Relaxed structures: I-42d CuPN2(110) on P63/mmc MoS2(0001)

3 cells of CuPN2(110) on 8 of MoS2(0001), with [1-10] along [11-20]; the film is strained by +0.9% and −4.4% in the plane and +2.2% along its normal. The learned potential PET-MAD placed the film on the substrate, for up to three pairs of terminations. DFT then relaxed up to 6 Å on each side of the interface, with the rest of the substrate held and the rest of the film rigid, and the same atoms of each slab alone.

The interface (36 Cu, 32 Mo, 72 N, 36 P and 64 S atoms), relaxed in r2SCAN+rVV10:
240
Lattice="-6.3495 0 0 3.1748 -10.9977 0 0 0 56" pbc="T T F"
S -1.589 -10.08 6.505
S 1.586 -10.08 6.505
S -3.176 -7.33 6.505
S -0.001 -7.33 6.505
S -4.763 -4.581 6.505
S -1.589 -4.581 6.505
S -3.176 -1.832 6.505
S -0.001 -1.832 6.505
Mo -3.177 -9.164 8.06
Mo -0.002 -9.164 8.06
Mo -1.59 -6.415 8.06
Mo 1.585 -6.415 8.06
Mo -3.177 -3.666 8.06
Mo -0.002 -3.666 8.06
Mo -4.764 -0.916 8.06
Mo -1.59 -0.916 8.06
S -1.589 -10.079 9.616
S 1.585 -10.079 9.616
S -3.177 -7.33 9.616
S -0.002 -7.33 9.616
S -4.764 -4.58 9.616
S -1.589 -4.58 9.616
S -3.177 -1.831 9.616
S -0.002 -1.831 9.616
S -3.175 -9.165 12.666
S 0 -9.165 12.666
S -1.587 -6.415 12.666
S 1.587 -6.415 12.666
S -3.175 -3.666 12.666
S 0 -3.666 12.666
S -4.762 -0.916 12.666
S -1.587 -0.916 12.666
Mo -1.587 -10.081 14.222
Mo 1.587 -10.081 14.222
Mo -3.175 -7.332 14.222
Mo 0 -7.332 14.222
Mo -4.762 -4.582 14.222
Mo -1.587 -4.582 14.222
Mo -3.175 -1.833 14.222
Mo 0 -1.833 14.222
S -3.175 -9.165 15.777
S 0 -9.165 15.777
S -1.587 -6.415 15.777
S 1.587 -6.415 15.777
S -3.175 -3.666 15.777
S 0 -3.666 15.777
S -4.762 -0.916 15.777
S -1.587 -0.916 15.777
S -1.587 -10.081 18.867
S 1.587 -10.081 18.867
S -3.175 -7.332 18.867
S 0 -7.332 18.867
S -4.762 -4.582 18.867
S -1.587 -4.582 18.867
S -3.175 -1.833 18.867
S 0 -1.833 18.867
Mo -3.175 -9.165 20.423
Mo 0 -9.165 20.423
Mo -1.587 -6.415 20.423
Mo 1.587 -6.415 20.423
Mo -3.175 -3.666 20.423
Mo 0 -3.666 20.423
Mo -4.762 -0.916 20.423
Mo -1.587 -0.916 20.423
S -1.587 -10.081 21.978
S 1.587 -10.081 21.978
S -3.175 -7.332 21.978
S 0 -7.332 21.978
S -4.762 -4.582 21.978
S -1.587 -4.582 21.978
S -3.175 -1.833 21.978
S 0 -1.833 21.978
S -3.197 -9.276 25.122
S -0.01 -9.283 25.106
S -1.603 -6.542 25.113
S 1.58 -6.534 25.119
S -3.188 -3.791 25.107
S -0.011 -3.786 25.12
S -4.776 -1.036 25.096
S -1.594 -1.026 25.11
Mo -1.602 -10.203 26.652
Mo 1.569 -10.198 26.678
Mo -3.187 -7.451 26.682
Mo -0.012 -7.454 26.669
Mo -4.768 -4.706 26.67
Mo -1.605 -4.71 26.662
Mo -3.185 -1.95 26.653
Mo -0.01 -1.942 26.669
S -0.036 -9.295 28.206
S -1.593 -6.546 28.226
S 1.573 -6.535 28.237
S -3.184 -3.766 28.228
S -0.014 -3.778 28.216
S -4.758 -1.03 28.21
S -1.606 -1.037 28.227
S -3.183 -9.287 28.259
Cu -1.169 -3.957 30.102
Cu -3.455 -8.982 30.498
N 1.03 -8.649 30.84
N -2.174 -5.183 31.077
N -5.565 -1.397 31.128
Cu -3.743 -1.704 31.199
P -0.506 -2.271 31.417
N -1.749 -8.706 31.708
N -1.887 -1.367 31.717
P -0.119 -9.14 31.764
N 1.385 -5.074 31.794
P -3.426 -5.585 31.874
Cu -2.316 -10.735 31.991
Cu 0.661 -7.112 32.105
N -0.177 -10.437 32.761
N -3.466 -6.949 32.778
N -0.321 -3.218 32.847
Cu -2.168 -4.128 32.949
P -2.048 -0.43 33.035
P -2.103 -7.787 33.064
P 1.036 -4.102 33.078
N 2.456 -10.551 33.331
N -0.805 -6.845 33.361
N -3.978 -3.184 33.356
N -2.349 -8.72 34.395
N 0.801 -5.035 34.432
N -2.388 -1.329 34.391
Cu -0.522 -2.222 34.647
Cu -0.49 -9.586 34.675
P 2.656 -9.629 34.652
Cu -3.703 -5.956 34.678
P -0.524 -5.957 34.687
P -3.723 -2.254 34.657
N 1.342 -8.709 34.946
N -1.856 -5.03 34.947
N -5.036 -1.356 34.952
N 2.924 -10.511 36.026
N -0.253 -6.863 36.03
N -3.425 -3.169 36.013
Cu -2.102 -0.456 36.243
Cu -2.108 -7.785 36.257
P 1.076 -7.802 36.258
P -2.114 -4.107 36.273
Cu 1.079 -4.111 36.269
P -5.284 -0.454 36.265
N -0.777 -10.541 36.565
N -3.952 -6.875 36.565
N -0.777 -3.209 36.565
N 0.806 -8.704 37.606
N -2.368 -5.038 37.606
N -5.543 -1.372 37.606
P -0.525 -9.611 37.889
Cu 2.65 -9.613 37.899
P -3.7 -5.945 37.889
Cu -0.525 -5.947 37.899
Cu -3.7 -2.281 37.899
P -0.525 -2.279 37.889
N -1.85 -8.687 38.161
N 1.325 -5.021 38.161
N -1.85 -1.355 38.161
N -0.258 -10.516 39.226
N -3.433 -6.85 39.226
N -0.258 -3.184 39.226
P -2.111 -7.779 39.498
Cu 1.071 -7.78 39.49
Cu -2.103 -4.114 39.49
P 1.063 -4.113 39.498
Cu -5.278 -0.449 39.49
P -2.111 -0.447 39.498
N 2.397 -10.541 39.782
N -0.777 -6.875 39.782
N -3.952 -3.209 39.782
N -2.368 -8.704 40.823
N 0.806 -5.038 40.823
N -2.368 -1.372 40.823
Cu -0.525 -9.613 41.116
P 2.649 -9.611 41.106
Cu -3.7 -5.947 41.116
P -0.525 -5.945 41.106
P -3.7 -2.279 41.106
Cu -0.525 -2.281 41.116
N 1.325 -8.687 41.378
N -1.85 -5.021 41.378
N -5.025 -1.355 41.378
N 2.917 -10.516 42.443
N -0.258 -6.85 42.443
N -3.433 -3.184 42.443
Cu -2.103 -7.78 42.707
P 1.063 -7.779 42.715
P -2.111 -4.113 42.715
Cu 1.071 -4.114 42.707
P -5.286 -0.447 42.715
Cu -2.103 -0.449 42.707
N -0.777 -10.541 42.999
N -3.952 -6.875 42.999
N -0.777 -3.209 42.999
N 0.806 -8.704 44.04
N -2.368 -5.038 44.04
N -5.543 -1.372 44.04
P -0.525 -9.611 44.323
Cu 2.65 -9.613 44.333
P -3.7 -5.945 44.323
Cu -0.525 -5.947 44.333
Cu -3.7 -2.281 44.333
P -0.525 -2.279 44.323
N -1.85 -8.683 44.564
N 1.325 -5.017 44.564
N -1.85 -1.351 44.564
N -0.262 -10.509 45.661
N -3.437 -6.843 45.661
N -0.262 -3.177 45.661
P -2.12 -7.773 45.906
Cu 1.078 -7.768 45.902
Cu -2.096 -4.102 45.902
P 1.054 -4.107 45.906
Cu -5.271 -0.436 45.902
P -2.12 -0.441 45.906
N 2.397 -10.537 46.173
N -0.778 -6.871 46.173
N -3.952 -3.205 46.173
N -2.365 -8.689 47.229
N 0.809 -5.023 47.229
N -2.365 -1.357 47.229
P 2.662 -9.614 47.51
P -0.513 -5.948 47.51
P -3.688 -2.282 47.51
N 1.283 -8.742 47.778
N -1.891 -5.076 47.778
N -5.066 -1.41 47.778
Cu -0.631 -9.513 47.907
Cu -3.806 -5.847 47.907
Cu -0.631 -2.181 47.907
P 1.328 -7.455 48.809
P -1.847 -3.789 48.809
P -5.021 -0.123 48.809
N 2.975 -10.519 48.852
N -0.2 -6.853 48.852
N -3.375 -3.187 48.852
Cu -2.014 -7.365 49.369
Cu -5.189 -3.699 49.369
Cu -2.014 -0.033 49.369
N -0.656 -10.687 49.682
N -3.831 -7.021 49.682
N -0.656 -3.356 49.682

The strained slab of I-42d CuPN2(110) alone (36 Cu, 72 N and 36 P atoms), relaxed in r2SCAN+rVV10:
144
Lattice="-6.3495 0 0 3.1748 -10.9977 0 0 0 32" pbc="T T F"
N 0.99 -9.036 6.587
N -2.184 -5.37 6.586
N -5.359 -1.703 6.588
Cu -3.536 -9.347 6.832
Cu -0.36 -5.681 6.831
Cu -3.535 -2.014 6.832
N -1.739 -8.864 7.413
N 1.436 -5.198 7.413
N -1.738 -1.531 7.413
P -0.212 -9.464 7.469
P -3.386 -5.798 7.469
P -0.211 -2.131 7.47
Cu 1.018 -7.894 8.394
Cu -2.157 -4.227 8.393
Cu -5.33 -0.565 8.401
N -0.257 -10.765 8.487
N -3.432 -7.099 8.486
N -0.257 -3.433 8.486
P -2.057 -7.975 8.768
P 1.118 -4.309 8.768
P -2.056 -0.643 8.768
N 2.434 -10.722 9.066
N -0.741 -7.056 9.065
N -3.915 -3.39 9.065
N -2.329 -8.898 10.098
N 0.846 -5.233 10.098
N -2.329 -1.567 10.098
Cu -0.467 -9.775 10.415
P 2.683 -9.801 10.383
Cu -3.642 -6.11 10.415
P -0.492 -6.135 10.383
P -3.667 -2.47 10.383
Cu -0.467 -2.444 10.415
N 1.367 -8.864 10.631
N -1.808 -5.198 10.631
N -4.982 -1.532 10.631
N 2.959 -10.702 11.726
N -0.216 -7.036 11.726
N -3.39 -3.37 11.726
Cu -2.063 -7.968 11.974
P 1.105 -7.97 11.975
P -2.069 -4.304 11.975
Cu 1.112 -4.303 11.974
P -5.244 -0.638 11.975
Cu -2.063 -0.637 11.974
N -0.738 -10.727 12.267
N -3.913 -7.061 12.267
N -0.738 -3.395 12.267
N 0.846 -8.89 13.307
N -2.329 -5.224 13.307
N -5.504 -1.558 13.307
P -0.486 -9.797 13.59
Cu 2.689 -9.799 13.6
P -3.661 -6.131 13.59
Cu -0.486 -6.133 13.6
Cu -3.66 -2.468 13.6
P -0.486 -2.465 13.59
N -1.811 -8.873 13.862
N 1.364 -5.207 13.862
N -1.811 -1.541 13.862
N -0.219 -10.702 14.927
N -3.393 -7.036 14.927
N -0.219 -3.37 14.927
P -2.072 -7.965 15.199
Cu 1.11 -7.967 15.191
Cu -2.064 -4.301 15.191
P 1.103 -4.299 15.199
Cu -5.239 -0.635 15.191
P -2.072 -0.633 15.199
N 2.436 -10.727 15.483
N -0.738 -7.061 15.483
N -3.913 -3.395 15.483
N -2.329 -8.89 16.524
N 0.846 -5.224 16.524
N -2.329 -1.558 16.524
Cu -0.486 -9.799 16.817
P 2.689 -9.797 16.807
Cu -3.66 -6.133 16.817
P -0.486 -6.131 16.807
P -3.661 -2.465 16.807
Cu -0.486 -2.468 16.817
N 1.364 -8.873 17.079
N -1.811 -5.207 17.079
N -4.985 -1.541 17.079
N 2.956 -10.702 18.144
N -0.219 -7.036 18.144
N -3.393 -3.37 18.144
Cu -2.064 -7.967 18.408
P 1.103 -7.965 18.416
P -2.072 -4.299 18.416
Cu 1.11 -4.301 18.408
P -5.247 -0.633 18.416
Cu -2.064 -0.635 18.408
N -0.738 -10.727 18.7
N -3.913 -7.061 18.7
N -0.738 -3.395 18.7
N 0.846 -8.89 19.741
N -2.329 -5.224 19.741
N -5.504 -1.558 19.741
P -0.486 -9.797 20.024
Cu 2.689 -9.799 20.034
P -3.661 -6.131 20.024
Cu -0.486 -6.133 20.034
Cu -3.66 -2.468 20.034
P -0.486 -2.465 20.024
N -1.811 -8.869 20.265
N 1.364 -5.203 20.265
N -1.811 -1.537 20.265
N -0.223 -10.695 21.362
N -3.397 -7.029 21.362
N -0.223 -3.363 21.362
P -2.081 -7.959 21.607
Cu 1.118 -7.954 21.603
Cu -2.057 -4.288 21.603
P 1.094 -4.293 21.607
Cu -5.232 -0.622 21.603
P -2.081 -0.627 21.607
N 2.436 -10.723 21.874
N -0.738 -7.057 21.874
N -3.913 -3.391 21.874
N -2.326 -8.875 22.93
N 0.849 -5.209 22.93
N -2.326 -1.543 22.93
P 2.701 -9.8 23.211
P -0.474 -6.134 23.211
P -3.649 -2.468 23.211
N 1.323 -8.928 23.479
N -1.852 -5.262 23.479
N -5.027 -1.596 23.479
Cu -0.592 -9.699 23.608
Cu -3.766 -6.033 23.608
Cu -0.592 -2.368 23.608
P 1.367 -7.641 24.51
P -1.808 -3.975 24.51
P -4.982 -0.309 24.51
N 3.014 -10.705 24.553
N -0.161 -7.039 24.553
N -3.335 -3.373 24.553
Cu -1.975 -7.551 25.07
Cu -5.149 -3.885 25.07
Cu -1.975 -0.219 25.07
N -0.617 -10.873 25.383
N -3.792 -7.208 25.383
N -0.617 -3.542 25.383
